Relaxed structures: Fm-3m LaS(100) on Im-3m Na(110)

9 cells of LaS(100) on 12 of Na(110), with [013] along [3-31]; the film is strained by −1.4% and −2.8% in the plane and +0.8% along its normal. The learned potential PET-MAD placed the film on the substrate, for up to three pairs of terminations. DFT then relaxed up to 6 Å on each side of the interface, with the rest of the substrate held and the rest of the film rigid, and the same atoms of each slab alone.

The interface (36 La, 48 Na and 36 S atoms), relaxed in r2SCAN+rVV10:
120
Lattice="-6.0382 6.8314 0 -9.6611 -13.6628 0 0 0 34.56" pbc="T T F"
Na -13.283 -8.541 6.796
Na -9.66 -8.541 6.796
Na -14.49 -5.125 6.796
Na -10.867 -5.125 6.796
Na -7.244 -5.125 6.796
Na -12.075 -1.709 6.796
Na -8.452 -1.709 6.796
Na -4.829 -1.709 6.796
Na -9.66 1.707 6.796
Na -6.037 1.707 6.796
Na -2.414 1.707 6.796
Na -7.244 5.122 6.796
Na -10.868 -10.252 9.751
Na -12.075 -6.837 9.751
Na -8.452 -6.837 9.751
Na -13.283 -3.421 9.751
Na -9.66 -3.421 9.751
Na -6.037 -3.421 9.751
Na -10.868 -0.005 9.751
Na -7.245 -0.005 9.751
Na -3.622 -0.005 9.751
Na -8.452 3.41 9.751
Na -4.829 3.41 9.751
Na -6.037 6.826 9.751
Na -9.585 -8.478 12.463
Na -7.335 -5.143 12.488
Na -4.896 -1.817 12.545
Na -2.408 1.821 12.461
Na -8.505 -11.951 12.729
Na -13.319 -8.534 12.777
Na -5.962 -8.4 12.773
Na -10.963 -5.198 12.781
Na -3.626 -5.076 12.796
Na -8.463 -1.724 12.828
Na -6.104 1.693 12.791
Na -7.198 5.178 12.782
Na -3.581 0.04 15.002
Na -10.826 -9.918 15.208
Na -6.344 -3.767 15.413
Na -7.296 -10.062 15.5
Na -8.487 -6.788 15.517
Na -10.042 -3.514 15.718
Na -10.019 -13.129 15.883
Na -12.541 -6.893 15.924
Na -2.429 -3.124 15.906
Na -6.795 -0.444 15.857
Na -10.292 0.175 15.918
Na -4.766 3.177 15.909
S -11.348 -3.39 18.746
S -10.545 -12.508 18.781
S -9.07 -8.7 18.768
S -12.827 -7.183 18.807
S -7.598 -4.911 18.764
S -2.372 -2.631 18.793
S -6.129 -1.098 18.77
S -9.885 0.406 18.802
S -4.644 2.692 18.795
La -11.681 -9.842 18.895
La -6.46 -7.571 18.903
La -10.212 -6.043 18.92
La -13.974 -4.528 18.919
La -4.989 -3.765 18.915
La -8.729 -2.249 18.925
La -3.509 0.03 18.866
La -7.267 1.556 18.934
La -5.787 5.335 18.933
La -10.55 -12.499 21.777
S -11.691 -9.842 21.794
La -9.073 -8.704 21.773
S -6.459 -7.563 21.797
La -12.832 -7.185 21.785
S -10.216 -6.047 21.806
La -7.601 -4.907 21.772
S -13.973 -4.529 21.807
S -4.985 -3.768 21.803
La -11.356 -3.389 21.767
La -2.368 -2.629 21.782
S -8.741 -2.25 21.81
La -6.126 -1.109 21.774
S -3.508 0.028 21.781
La -9.881 0.406 21.783
S -7.264 1.547 21.813
La -4.648 2.684 21.782
S -5.789 5.34 21.812
S -10.553 -12.498 24.745
S -9.077 -8.703 24.745
S -12.834 -7.185 24.745
S -7.601 -4.908 24.745
S -11.358 -3.39 24.745
S -2.368 -2.631 24.745
S -6.125 -1.113 24.745
S -9.882 0.406 24.745
S -4.649 2.683 24.745
La -11.693 -9.841 24.752
La -6.46 -7.564 24.752
La -10.217 -6.046 24.752
La -13.974 -4.528 24.752
La -4.984 -3.769 24.752
La -8.741 -2.251 24.752
La -3.508 0.026 24.752
La -7.265 1.544 24.752
La -5.789 5.34 24.752
La -10.552 -12.497 27.574
La -9.076 -8.702 27.574
La -12.833 -7.184 27.574
La -7.6 -4.907 27.574
La -11.357 -3.388 27.574
La -2.367 -2.63 27.574
La -6.124 -1.111 27.574
La -9.881 0.407 27.574
La -4.648 2.684 27.574
S -11.691 -9.841 27.831
S -6.458 -7.564 27.831
S -10.215 -6.046 27.831
S -13.972 -4.528 27.831
S -4.982 -3.769 27.831
S -8.739 -2.251 27.831
S -3.506 0.026 27.831
S -7.263 1.545 27.831
S -5.787 5.34 27.831

The strained slab of Fm-3m LaS(100) alone (36 La and 36 S atoms), relaxed in r2SCAN+rVV10:
72
Lattice="-6.0382 6.8314 0 -9.6611 -13.6628 0 0 0 22.4" pbc="T T F"
S -10.56 -12.498 6.635
S -9.084 -8.703 6.635
S -12.841 -7.185 6.635
S -7.608 -4.908 6.635
S -11.365 -3.39 6.635
S -2.375 -2.631 6.635
S -6.132 -1.113 6.635
S -9.889 0.406 6.635
S -4.656 2.683 6.635
La -11.7 -9.842 6.904
La -6.467 -7.564 6.904
La -10.224 -6.046 6.904
La -13.981 -4.528 6.904
La -4.991 -3.769 6.904
La -8.748 -2.251 6.904
La -3.515 0.026 6.904
La -7.272 1.544 6.904
La -5.796 5.339 6.904
La -10.56 -12.499 9.679
S -11.7 -9.843 9.746
La -9.084 -8.704 9.679
S -6.467 -7.566 9.746
La -12.841 -7.186 9.679
S -10.224 -6.047 9.746
La -7.608 -4.909 9.679
S -13.982 -4.529 9.746
S -4.991 -3.77 9.746
La -11.365 -3.391 9.679
La -2.375 -2.632 9.679
S -8.748 -2.252 9.746
La -6.132 -1.114 9.679
S -3.515 0.025 9.746
La -9.889 0.404 9.679
S -7.272 1.543 9.746
La -4.656 2.682 9.679
S -5.796 5.338 9.746
S -10.56 -12.502 12.661
La -11.7 -9.845 12.667
S -9.084 -8.706 12.661
La -6.467 -7.567 12.667
S -12.841 -7.188 12.661
La -10.224 -6.049 12.667
S -7.608 -4.911 12.661
La -13.981 -4.531 12.667
La -4.991 -3.772 12.667
S -11.365 -3.393 12.661
S -2.375 -2.634 12.661
La -8.748 -2.254 12.667
S -6.132 -1.116 12.661
La -3.515 0.023 12.667
S -9.889 0.402 12.661
La -7.272 1.541 12.667
S -4.656 2.679 12.661
La -5.796 5.336 12.667
La -10.559 -12.5 15.489
La -9.083 -8.705 15.489
La -12.84 -7.187 15.489
La -7.607 -4.91 15.489
La -11.364 -3.392 15.489
La -2.374 -2.633 15.489
La -6.131 -1.115 15.489
La -9.888 0.404 15.489
La -4.655 2.681 15.489
S -11.698 -9.844 15.747
S -6.465 -7.567 15.747
S -10.222 -6.049 15.747
S -13.979 -4.531 15.747
S -4.989 -3.772 15.747
S -8.746 -2.254 15.747
S -3.513 0.023 15.747
S -7.27 1.541 15.747
S -5.794 5.337 15.747
